Relaxed structures from a DFT study of these cases:
- a Ga vacancy near the interface of amorphous Al2O3 on amorphous InGaZnO4
- a Ga vacancy with added H near the interface of amorphous Al2O3 on amorphous InGaZnO4

They can include metastable forms and reference structures, such as a clean host or a free molecule. Learned potentials proposed many of the starting structures, and made any amorphous part.

A periodic cell (Al52Ga19HIn20O158Zn20, charge +4), relaxed in HSE06:
270
Lattice="11 0 0 0 11 0 0 0 25.6374" pbc="T T T"
Ga 8.306 3.698 0.243
O 7.53 9.495 0.204
O 0.247 9.892 0.259
In 2.576 3.886 0.529
O 5.62 7.214 0.601
Zn 6.882 0.253 0.674
Zn 3.538 0.477 0.719
Ga 5.735 5.338 0.961
In 9.362 9.092 0.977
O 5.825 3.255 1.136
O 8.999 5.232 1.077
In 10.937 6.101 1.101
In 3.548 7.544 1.119
O 1.369 7.681 1.145
O 3.875 5.314 1.443
O 9.086 2.595 1.538
Zn 10.977 2.845 1.619
O 0.412 0.921 1.767
O 3.105 2.152 1.751
O 3.262 9.855 1.795
Zn 1.387 9.603 1.888
O 0.917 4.419 2.202
O 5.772 0.324 2.336
O 9.517 7.488 2.396
Ga 5.649 2.14 2.518
O 8.762 10.545 2.467
O 6.352 5.612 2.786
Zn 8.358 5.798 2.837
Ga 10.329 0.26 3.076
O 4.2 7.672 3.12
Zn 4.541 4.808 3.344
Zn 8.721 2.908 3.361
Ga 2.821 1.979 3.546
O 0.289 9.644 3.529
O 7.06 2.16 3.735
O 0.908 6.703 3.727
In 4.126 9.836 3.712
O 4.544 2.841 3.892
Ga 10.501 7.884 3.859
Ga 1.244 4.873 3.974
In 7.287 10.942 4.026
Zn 2.747 7.128 4.243
In 6.008 7.299 4.243
O 9.407 4.454 4.285
O 9.983 1.429 4.447
O 5.993 9.37 4.405
O 2.992 0.44 4.529
O 1.599 2.956 4.5
O 3.065 5.204 4.522
O 7.984 6.983 4.894
Ga 5.874 2.637 5.33
Zn 10.707 3.149 5.321
O 2.906 8.738 5.318
Zn 1.125 9.408 5.337
O 6.487 4.364 5.43
O 8.582 10.121 5.555
O 10.536 8.103 5.673
O 6.422 0.955 5.768
O 0.729 4.838 5.915
In 8.301 5.149 5.923
O 5.1 6.83 6.035
In 2.658 3.92 6.272
In 9.816 0.499 6.434
Zn 2.706 0.545 6.497
In 8.57 8.264 6.549
O 4.588 3.071 6.74
Zn 0.222 6.507 6.749
O 0.79 10.627 6.818
O 9.985 2.528 7.033
Zn 5.354 5.111 6.954
In 3.548 7.629 7.09
O 9.315 6.262 7.385
O 4.224 10.62 7.443
In 6.414 10.772 7.377
O 2.262 2.221 7.541
O 3.344 5.447 7.635
O 1.503 7.697 7.588
O 7.041 8.863 7.839
O 7.237 4.247 7.875
O 8.475 0.442 8.092
Ga 0.857 9.298 8.182
Ga 4.229 2.184 8.393
In 8.008 2.414 8.645
In 0.327 2.763 8.64
O 6.039 1.546 8.68
O 5.99 5.838 8.805
O 10.107 9.127 8.751
O 4.24 8.192 9.006
O 7.03 4.951 9.103
Ga 4.009 10.134 9.221
Zn 9.26 5.51 9.258
Ga 3.004 4.951 9.356
O 0.102 0.943 9.548
O 2.096 9.658 9.499
O 9.442 3.577 9.643
O 1.315 4.24 9.564
In 6.288 7.911 9.57
O 3.66 0.945 9.757
O 4.066 3.478 9.769
In 9.408 10.913 9.947
O 8.191 7.182 10.144
Ga 9.82 8.018 10.224
Zn 1.767 0.4 10.29
O 10.707 6.476 10.315
O 5.603 9.987 10.375
Zn 6.156 0.88 10.564
Zn 2.941 7.949 10.551
O 8.058 1.367 10.655
O 2.736 6.099 10.792
Ga 3.643 2.414 11.29
In 0.868 5.214 11.438
O 9.799 9.453 11.397
O 5.917 7.062 11.576
O 2.097 1.543 11.751
In 9.107 2.805 11.79
H 3.5 4.835 11.804
Zn 7.785 6.394 11.939
O 3.155 9.314 11.916
O 5.133 1.573 12.112
O 10.892 3.637 12.321
O 3.29 4.033 12.325
Zn 5 9.831 12.301
O 8.154 4.614 12.397
O 5.468 7.876 12.669
O 10.112 1.109 12.869
Ga 0.91 1.421 13.097
O 8.313 7.872 13.246
Ga 9.768 9.06 13.197
Ga 2.083 9.35 13.334
O 0.533 8.311 13.404
Ga 5.962 2.138 13.644
O 0.718 5.629 13.577
O 7.798 2.267 13.717
O 5.888 3.942 13.998
Zn 4.011 4.38 14.032
Ga 6.722 8.368 13.995
O 6.175 10.162 13.995
O 1.513 10.917 14.035
Al 0.06 4.074 14.101
Al 7.759 4.182 14.059
O 1.126 2.692 14.34
Al 0.621 7.003 14.617
O 9.534 9.978 14.735
In 9.274 1.088 14.827
O 9.433 3.92 14.866
O 3.11 9.158 14.934
O 7.467 5.714 15.03
O 5.294 1.513 15.299
O 4.146 5.86 15.333
O 5.724 7.688 15.446
O 2.019 6.854 15.629
O 10.229 7.259 15.635
Al 3.705 7.611 15.607
Al 6.128 10.962 15.606
O 3.182 3.563 15.741
Al 2.054 10.487 15.732
Al 5.859 5.792 15.874
Al 1.368 2.574 16.101
O 0.702 4.358 16.088
Al 8.661 6.536 16.1
O 7.744 0.399 16.183
Al 2.385 5.154 16.15
Al 9.902 9 16.208
O 2.318 1.109 16.308
O 10.541 1.954 16.401
Al 4.649 2.802 16.433
O 8.212 8.289 16.387
O 0.577 9.663 16.374
Al 9.772 3.61 16.696
O 5.767 4.173 16.753
O 5.527 9.816 16.811
Al 6.57 8.295 17.03
O 8.919 5.179 17.218
O 8.062 2.85 17.259
O 6.678 6.43 17.432
O 3.915 7.748 17.41
O 2.776 10.209 17.598
Al 7.277 4.377 17.666
Al 7.87 1.183 17.776
O 4.323 2.015 17.938
O 2.51 5.303 17.889
Al 4.241 9.399 17.944
O 1.55 2.658 18.04
Al 1.026 9.63 18.091
Al 2.658 1.138 18.153
O 10.323 3.547 18.5
Al 2.727 6.932 18.479
O 10.172 9.134 18.453
O 1.378 8.013 18.626
O 6.482 0.566 18.674
O 9.342 0.827 18.695
Al 10.895 1.833 18.678
Al 1.142 4.361 18.68
O 0.919 0.26 18.805
O 6.741 8.551 18.776
O 0.108 5.798 18.877
Al 9.455 5.093 19.243
Al 7.209 6.819 19.21
Al 10.692 7.478 19.299
O 7.476 4.787 19.368
O 8.948 6.887 19.356
Al 5.134 1.557 19.494
Al 9.475 10.327 19.627
O 4.555 9.391 19.693
O 3.373 0.914 19.858
Al 6.386 10.019 19.865
O 3.475 6.769 20.038
O 0.469 1.944 20.44
O 1.874 4.289 20.368
O 5.957 6.428 20.405
O 5.989 2.848 20.463
O 8.014 10.229 20.528
Al 0.981 0.224 20.722
Al 6.153 4.654 20.822
Al 4.863 7.798 20.832
O 2.079 9.801 20.845
O 5.578 0.405 20.914
O 9.797 4.728 20.949
O 0.122 7.501 21.016
O 10.467 10.365 21.04
Al 3.757 10.522 20.976
Al 2.951 5.497 21.134
Al 1.298 3.027 21.492
O 6.218 8.843 21.487
O 4.376 4.587 21.677
Al 6.602 1.712 21.825
Al 0.063 5.806 21.84
Al 1.672 8.207 21.792
O 3.602 8.301 22.048
O 8.267 2.365 22.24
O 1.821 6.315 22.204
Al 7.618 9.666 22.16
O 7.205 4.87 22.306
Al 8.893 4.21 22.399
O 0.984 0.497 22.53
O 2.675 2.47 22.522
O 0.441 3.998 22.649
O 3.859 10.98 22.762
Al 4.126 3.375 22.938
Al 10.616 10.251 22.857
O 7.022 0.15 23.037
O 9.082 9.095 22.983
O 5.588 2.4 23.14
O 9.769 5.946 23.089
Al 2.448 0.863 23.331
O 0.785 8.89 23.287
O 5.048 6.507 23.573
Al 6.591 5.801 23.679
Al 9.277 7.474 23.747
Al 4.131 7.954 23.669
Al 5.35 10.883 23.727
Al 8.672 1.682 23.842
O 9.993 0.521 24.185
O 9.338 3.516 24.196
O 7.58 7.202 24.195
O 5.338 9.181 24.245
Al 0.122 3.888 24.339
O 4.045 3.498 24.707
O 2.832 8.074 24.825
O 2.145 0.494 24.988
Al 5.691 2.637 25.015
Al 1.035 8.403 25.02
O 6.708 4.654 25.07
O 5.164 0.825 25.239
O 7.478 1.976 25.152
O 1.028 5.086 25.241
O 10.274 7.653 25.208
Al 6.52 8.249 25.166
O 0.62 2.539 25.358
Al 0.436 0.712 25.511

A periodic cell (Al52Ga19HIn20O158Zn20, charge +2, net moment 2 μB), relaxed in HSE06:
270
Lattice="11 0 0 0 11 0 0 0 25.6374" pbc="T T T"
O 7.583 9.475 0.22
O 0.26 9.912 0.239
Ga 8.294 3.735 0.299
In 2.585 3.943 0.487
O 5.687 7.188 0.607
Zn 6.908 0.23 0.664
Zn 3.548 0.524 0.661
In 9.405 9.076 1.047
Ga 5.689 5.312 1.057
O 8.984 5.3 1.074
In 10.946 6.132 1.108
In 3.576 7.514 1.069
O 1.388 7.707 1.106
O 5.86 3.225 1.176
O 3.838 5.387 1.293
O 3.079 2.192 1.634
O 9.061 2.66 1.623
Zn 10.964 2.887 1.607
O 3.33 9.82 1.623
O 0.394 0.965 1.736
Zn 1.455 9.627 1.829
O 0.909 4.471 2.151
O 5.809 0.28 2.334
O 9.628 7.514 2.496
O 8.802 10.555 2.509
Ga 5.777 2.097 2.559
O 6.382 5.564 2.855
Zn 8.438 5.767 2.922
Ga 10.369 0.293 3.084
O 4.306 7.687 3.065
Ga 2.821 1.989 3.42
Zn 8.799 2.843 3.512
O 0.393 9.715 3.486
In 4.247 9.872 3.512
O 1.056 6.722 3.685
O 7.113 2.052 3.849
O 4.576 2.664 3.885
Zn 4.984 4.665 3.931
Ga 1.34 4.882 3.915
Ga 10.716 7.961 3.917
In 7.372 10.897 4.138
O 2.888 0.363 4.224
Zn 2.874 7.114 4.235
O 1.637 3.012 4.34
O 9.282 4.513 4.283
In 6.007 7.326 4.293
O 6.025 9.377 4.415
O 10.095 1.436 4.506
O 3.208 5.179 4.543
Zn 1.569 10.11 5.049
O 7.861 6.877 5.057
O 2.979 8.819 5.094
Ga 5.699 2.382 5.471
O 6.169 4.189 5.539
Zn 0.026 2.992 5.581
O 8.671 10.091 5.598
O 10.556 8.108 5.697
O 0.805 4.9 5.821
O 6.518 0.852 5.953
In 8.274 5.008 5.998
O 5.044 6.85 6.148
In 2.7 3.978 6.261
In 9.794 0.53 6.516
O 4.122 2.378 6.602
Zn 0.321 6.571 6.647
In 8.628 8.207 6.589
O 0.824 10.684 6.773
Zn 2.698 0.899 6.977
O 9.655 2.645 7.022
In 3.767 8.234 6.961
O 1.429 2.497 7.106
Zn 5.603 5.303 7.177
O 4.14 10.356 7.21
O 9.456 6.275 7.366
O 1.741 7.681 7.491
In 6.439 10.722 7.628
O 3.875 4.604 7.929
O 7.342 4.582 7.878
O 7.082 8.751 7.915
Ga 0.886 9.221 7.972
O 8.435 0.453 8.164
Ga 4.373 2.642 8.515
In 8.03 2.611 8.504
O 6.066 1.933 8.665
In 0.195 2.995 8.726
O 10.177 9.027 8.674
O 3.276 1.143 9.024
Zn 8.71 5.533 9.024
O 4.27 8.36 9.057
Ga 3.933 10.307 9.064
O 2.03 9.755 9.385
O 10.953 1.106 9.544
O 9.431 3.777 9.633
Ga 3.711 5.221 9.702
O 5.446 6.05 9.724
O 5.687 10.442 9.744
In 6.258 8.15 9.84
O 1.63 3.851 9.962
In 9.34 10.971 9.989
Zn 1.653 0.513 10.094
H 6.042 5.422 10.143
O 8.116 7.086 10.126
Ga 9.783 7.967 10.123
O 4.299 3.485 10.233
Zn 2.838 8.17 10.422
Zn 6.125 1.222 10.544
O 2.529 6.336 10.488
O 8.059 1.526 10.602
O 10.479 6.547 10.986
Ga 2.795 2.972 11.198
O 9.694 9.432 11.313
In 1.021 5.267 11.551
O 2.141 1.368 11.714
In 9.169 2.801 11.768
O 6.094 8.557 11.931
O 3.259 9.415 11.868
Zn 8.738 6.273 12.015
O 5.233 1.125 12.226
O 10.942 3.587 12.317
Zn 5.063 10.179 12.322
O 8.132 4.539 12.389
O 2.777 4.245 12.491
O 4.9 6.212 12.536
O 10.12 1.022 12.822
O 3.996 6.922 12.842
Ga 0.914 1.341 13.067
Ga 9.856 9.066 13.126
O 8.5 7.763 13.303
Ga 2.186 9.367 13.285
O 0.622 8.333 13.375
Ga 5.98 1.94 13.649
O 0.49 5.643 13.617
Ga 6.782 8.414 13.657
O 7.812 2.191 13.754
O 5.831 3.774 13.916
Zn 3.959 4.219 13.913
Al 7.728 4.06 14.039
O 1.555 10.885 14.036
Al 0.066 4.015 14.102
O 6.349 10.16 14.083
O 1.072 2.581 14.351
Al 0.641 7.024 14.602
O 9.589 9.959 14.683
In 9.317 1.063 14.822
O 9.441 3.803 14.863
O 3.15 9.121 14.915
O 7.493 5.588 15.002
O 5.768 7.621 15.214
O 4.16 5.759 15.346
O 5.361 1.428 15.368
O 2.068 6.801 15.55
Al 3.761 7.548 15.532
O 3.19 3.471 15.73
O 10.28 7.249 15.657
Al 2.083 10.435 15.725
Al 6.239 10.904 15.663
Al 5.877 5.731 15.795
Al 8.695 6.498 16.017
Al 1.411 2.53 16.096
O 0.74 4.306 16.061
Al 2.446 5.104 16.102
O 7.854 0.333 16.241
Al 9.91 8.977 16.154
O 2.34 1.052 16.318
Al 4.678 2.745 16.417
O 8.248 8.236 16.368
O 0.589 9.634 16.368
O 10.577 1.903 16.465
Al 9.796 3.57 16.685
O 5.803 4.113 16.703
O 5.551 9.732 16.776
Al 6.583 8.23 16.923
O 8.941 5.158 17.177
O 8.094 2.82 17.267
O 6.657 6.401 17.355
O 3.953 7.69 17.35
Al 7.3 4.352 17.614
O 2.806 10.151 17.592
Al 7.914 1.161 17.799
O 2.524 5.269 17.85
O 4.339 1.996 17.945
Al 4.273 9.333 17.911
O 1.585 2.631 18.035
Al 1.047 9.596 18.082
Al 2.683 1.102 18.151
Al 2.758 6.894 18.432
O 10.35 3.534 18.488
O 10.211 9.116 18.481
O 6.497 0.53 18.646
Al 10.922 1.807 18.628
Al 1.159 4.337 18.65
O 1.407 7.972 18.593
O 9.368 0.817 18.735
O 6.741 8.509 18.705
O 0.951 0.232 18.789
O 0.126 5.776 18.866
Al 7.215 6.794 19.148
Al 9.468 5.075 19.214
O 7.484 4.77 19.319
O 8.956 6.864 19.317
Al 10.707 7.456 19.272
Al 5.155 1.522 19.486
Al 9.501 10.302 19.63
O 4.572 9.351 19.665
Al 6.405 9.97 19.822
O 3.392 0.875 19.857
O 3.495 6.739 20.003
O 1.885 4.272 20.346
O 0.491 1.927 20.41
O 5.975 6.399 20.36
O 6.021 2.816 20.453
O 8.026 10.178 20.499
Al 0.999 0.212 20.703
Al 6.173 4.633 20.803
Al 4.883 7.763 20.802
O 2.086 9.775 20.828
O 5.601 0.365 20.889
O 9.787 4.729 20.932
O 0.129 7.49 20.992
O 10.48 10.364 21.045
Al 3.776 10.474 20.966
Al 2.966 5.475 21.106
Al 1.305 3.012 21.472
O 6.237 8.801 21.454
O 4.393 4.563 21.645
Al 6.627 1.679 21.823
Al 0.069 5.799 21.814
Al 1.677 8.194 21.777
O 3.627 8.298 22.015
Al 7.623 9.639 22.139
O 8.286 2.357 22.241
O 1.835 6.303 22.169
O 7.206 4.863 22.305
Al 8.895 4.215 22.392
O 1.006 0.491 22.506
O 2.695 2.466 22.492
O 0.434 3.982 22.625
O 3.877 10.963 22.753
Al 4.156 3.355 22.918
Al 10.624 10.255 22.853
O 7.021 0.122 23.005
O 9.087 9.087 22.973
O 5.619 2.385 23.126
O 9.791 5.951 23.075
Al 2.466 0.864 23.303
O 0.786 8.883 23.267
O 5.053 6.49 23.53
Al 4.159 7.948 23.642
Al 6.586 5.775 23.704
Al 5.369 10.867 23.723
Al 9.287 7.472 23.75
Al 8.712 1.729 23.859
O 10.008 0.536 24.162
O 9.323 3.548 24.199
O 7.592 7.178 24.183
O 5.38 9.159 24.235
Al 0.109 3.918 24.321
O 4.067 3.472 24.68
O 2.843 8.071 24.77
O 2.138 0.521 24.954
Al 5.723 2.654 25.023
Al 1.05 8.409 25.004
O 6.681 4.619 25.092
O 5.204 0.82 25.224
O 7.512 1.968 25.168
O 1.013 5.122 25.2
O 10.277 7.669 25.21
Al 6.564 8.233 25.181
O 0.578 2.561 25.333
Al 0.436 0.737 25.497

A periodic cell (Al52Ga19HIn20O158Zn20, charge +1, net moment 1 μB), relaxed in HSE06:
270
Lattice="11 0 0 0 11 0 0 0 25.6374" pbc="T T T"
O 7.587 9.461 0.22
O 0.271 9.903 0.241
Ga 8.3 3.72 0.298
In 2.592 3.933 0.479
Zn 6.901 0.215 0.649
O 5.707 7.178 0.625
Zn 3.559 0.513 0.66
In 9.412 9.067 1.048
Ga 5.697 5.298 1.06
O 8.993 5.286 1.072
In 10.953 6.122 1.106
In 3.589 7.503 1.062
O 1.397 7.694 1.101
O 5.864 3.208 1.175
O 3.846 5.376 1.286
O 3.087 2.186 1.625
O 9.066 2.649 1.624
Zn 10.97 2.877 1.608
O 3.348 9.794 1.602
O 0.402 0.956 1.737
Zn 1.472 9.613 1.827
O 0.916 4.461 2.151
O 5.808 0.268 2.316
O 9.645 7.497 2.492
O 8.825 10.531 2.523
Ga 5.795 2.079 2.561
O 6.393 5.541 2.858
Zn 8.448 5.747 2.921
Ga 10.393 0.276 3.094
O 4.323 7.667 3.063
Ga 2.833 1.978 3.411
Zn 8.814 2.819 3.519
O 0.418 9.698 3.487
In 4.275 9.855 3.491
O 1.083 6.711 3.684
O 7.13 2.021 3.848
O 4.59 2.644 3.887
Zn 5.001 4.645 3.943
Ga 1.358 4.869 3.914
Ga 10.735 7.945 3.912
O 2.901 0.337 4.173
Zn 2.897 7.104 4.249
In 7.402 10.882 4.158
O 1.651 2.996 4.336
O 9.285 4.498 4.28
In 6.022 7.312 4.299
O 6.055 9.361 4.39
O 10.109 1.418 4.513
O 3.223 5.163 4.547
Zn 1.608 10.1 5.049
O 7.872 6.865 5.069
O 3.024 8.816 5.09
Ga 5.691 2.356 5.489
O 6.177 4.159 5.545
Zn 0.039 2.97 5.586
O 8.694 10.084 5.622
O 10.56 8.084 5.686
O 0.814 4.882 5.811
O 6.517 0.828 5.96
In 8.291 4.997 6.003
O 5.053 6.832 6.149
In 2.708 3.966 6.27
In 9.821 0.511 6.552
O 4.115 2.361 6.611
Zn 0.335 6.555 6.642
In 8.653 8.197 6.616
O 0.853 10.668 6.766
Zn 2.685 0.883 7.034
O 9.659 2.627 7.022
In 3.791 8.226 6.975
O 1.428 2.489 7.108
Zn 5.614 5.282 7.178
O 4.149 10.342 7.233
O 9.477 6.25 7.366
O 1.765 7.668 7.442
In 6.445 10.708 7.65
O 3.889 4.594 7.936
O 7.351 4.581 7.879
O 7.08 8.732 7.914
Ga 0.914 9.195 7.972
O 8.443 0.441 8.189
Ga 4.371 2.639 8.532
In 8.035 2.608 8.504
O 10.187 8.979 8.614
O 6.069 1.941 8.659
In 0.21 2.977 8.745
O 3.282 1.135 9.038
Zn 8.722 5.525 9.033
O 4.291 8.343 9.073
Ga 3.937 10.287 9.094
O 2.045 9.729 9.373
O 10.981 1.061 9.503
O 9.443 3.769 9.626
Ga 3.698 5.226 9.715
O 5.702 10.447 9.746
O 5.44 6.03 9.794
In 6.265 8.127 9.859
In 9.341 0.008 10.036
O 1.641 3.849 9.952
Zn 1.668 0.458 10.136
O 8.13 7.089 10.109
Ga 9.799 7.969 10.094
O 4.296 3.486 10.248
H 6.013 5.405 10.248
O 2.464 6.359 10.386
Zn 6.12 1.236 10.543
Zn 2.94 8.152 10.532
O 8.054 1.558 10.602
O 10.481 6.556 10.976
Ga 2.785 2.978 11.214
O 9.727 9.432 11.286
In 1.032 5.292 11.549
O 2.116 1.386 11.714
In 9.17 2.825 11.78
O 3.251 9.584 11.798
O 6.078 8.551 11.926
Zn 8.757 6.3 12.015
O 5.232 1.165 12.218
O 10.948 3.611 12.3
Zn 5.08 10.207 12.331
O 8.146 4.569 12.373
O 2.769 4.278 12.473
O 4.207 6.66 12.656
O 10.102 1.039 12.791
Ga 0.908 1.305 13.079
Ga 9.891 9.06 13.107
O 8.499 7.789 13.277
Ga 2.28 9.308 13.298
O 0.642 8.329 13.38
O 3.517 7.418 13.451
Ga 5.94 2.021 13.637
Zn 4.199 4.732 13.568
O 0.499 5.642 13.617
O 7.789 2.219 13.741
Ga 6.76 8.394 13.65
O 5.865 3.861 13.855
Al 7.747 4.091 14.027
O 1.52 10.834 14.003
Al 0.076 4.012 14.093
O 6.315 10.149 14.067
O 1.042 2.559 14.35
Al 0.657 7.017 14.607
O 9.574 9.983 14.639
In 9.303 1.095 14.81
O 9.442 3.799 14.843
O 7.505 5.599 15.012
O 3.122 9.197 15.017
O 5.793 7.614 15.213
O 5.35 1.464 15.34
O 4.169 5.719 15.368
Al 3.739 7.528 15.4
O 2.044 6.78 15.607
O 10.264 7.259 15.624
Al 6.212 10.925 15.633
Al 2.015 10.442 15.714
O 3.122 3.442 15.806
Al 5.881 5.733 15.813
Al 8.691 6.508 16.036
Al 1.441 2.543 16.09
O 0.7 4.297 16.068
Al 2.466 5.077 16.092
Al 9.887 8.988 16.086
O 7.834 0.342 16.214
O 2.306 1.033 16.322
Al 4.636 2.766 16.401
O 8.247 8.254 16.375
O 0.531 9.655 16.392
O 10.567 1.895 16.465
Al 9.834 3.582 16.67
O 5.81 4.104 16.699
O 5.552 9.757 16.773
Al 6.568 8.242 16.909
O 8.953 5.157 17.178
O 8.109 2.816 17.254
O 3.963 7.685 17.294
O 6.676 6.404 17.355
Al 7.312 4.335 17.605
O 2.773 10.159 17.64
Al 7.917 1.159 17.779
O 2.52 5.255 17.849
O 4.338 1.971 17.927
Al 4.243 9.326 17.864
Al 2.671 1.086 18.146
O 1.572 2.614 18.052
Al 1.023 9.59 18.102
Al 2.764 6.895 18.374
O 10.348 3.532 18.492
O 6.507 0.536 18.646
Al 10.916 1.804 18.625
Al 1.163 4.329 18.645
O 1.406 7.959 18.585
O 10.222 9.108 18.556
O 9.357 0.815 18.736
O 6.743 8.509 18.698
O 0.923 0.226 18.815
O 0.129 5.767 18.893
Al 7.219 6.796 19.136
Al 9.471 5.065 19.212
O 7.482 4.756 19.314
O 8.956 6.85 19.322
Al 10.709 7.452 19.284
Al 5.152 1.521 19.469
O 4.567 9.353 19.638
Al 9.501 10.311 19.648
Al 6.401 9.974 19.797
O 3.382 0.889 19.863
O 3.5 6.739 19.962
O 1.896 4.261 20.342
O 0.478 1.928 20.427
O 6.014 2.813 20.449
O 5.98 6.398 20.352
O 8.016 10.177 20.499
Al 0.989 0.214 20.713
Al 6.178 4.632 20.788
Al 4.875 7.769 20.758
O 2.082 9.774 20.839
O 5.594 0.363 20.879
O 9.784 4.718 20.936
Al 3.774 10.48 20.943
O 0.122 7.488 21.007
Al 2.972 5.48 21.073
O 10.463 10.383 21.074
O 6.224 8.798 21.448
Al 1.316 3.009 21.468
O 4.397 4.572 21.638
Al 6.621 1.672 21.811
Al 0.073 5.788 21.807
Al 1.678 8.186 21.772
O 3.63 8.264 22.003
Al 7.616 9.627 22.129
O 8.283 2.347 22.239
O 1.841 6.293 22.151
O 7.206 4.855 22.301
Al 8.893 4.202 22.388
O 1.009 0.485 22.522
O 2.704 2.46 22.493
O 0.446 3.978 22.624
O 3.878 10.946 22.745
Al 4.162 3.361 22.909
Al 10.624 10.249 22.863
O 7.017 0.112 23
O 9.078 9.077 22.976
O 5.624 2.388 23.12
O 9.8 5.939 23.081
Al 2.476 0.857 23.301
O 0.786 8.873 23.27
O 5.054 6.466 23.575
Al 4.163 7.927 23.629
Al 6.592 5.758 23.706
Al 9.293 7.463 23.747
Al 5.369 10.845 23.711
Al 8.71 1.715 23.854
O 10.006 0.525 24.172
O 9.326 3.534 24.195
O 7.599 7.161 24.184
O 5.384 9.14 24.233
Al 0.111 3.91 24.316
O 4.074 3.467 24.674
O 2.849 8.058 24.762
O 2.148 0.518 24.956
Al 5.726 2.643 25.015
Al 1.058 8.398 25.002
O 6.692 4.603 25.095
O 5.204 0.808 25.208
O 7.514 1.954 25.166
O 1.018 5.112 25.199
O 10.28 7.662 25.211
Al 6.569 8.215 25.18
O 0.58 2.554 25.333
Al 0.445 0.729 25.497
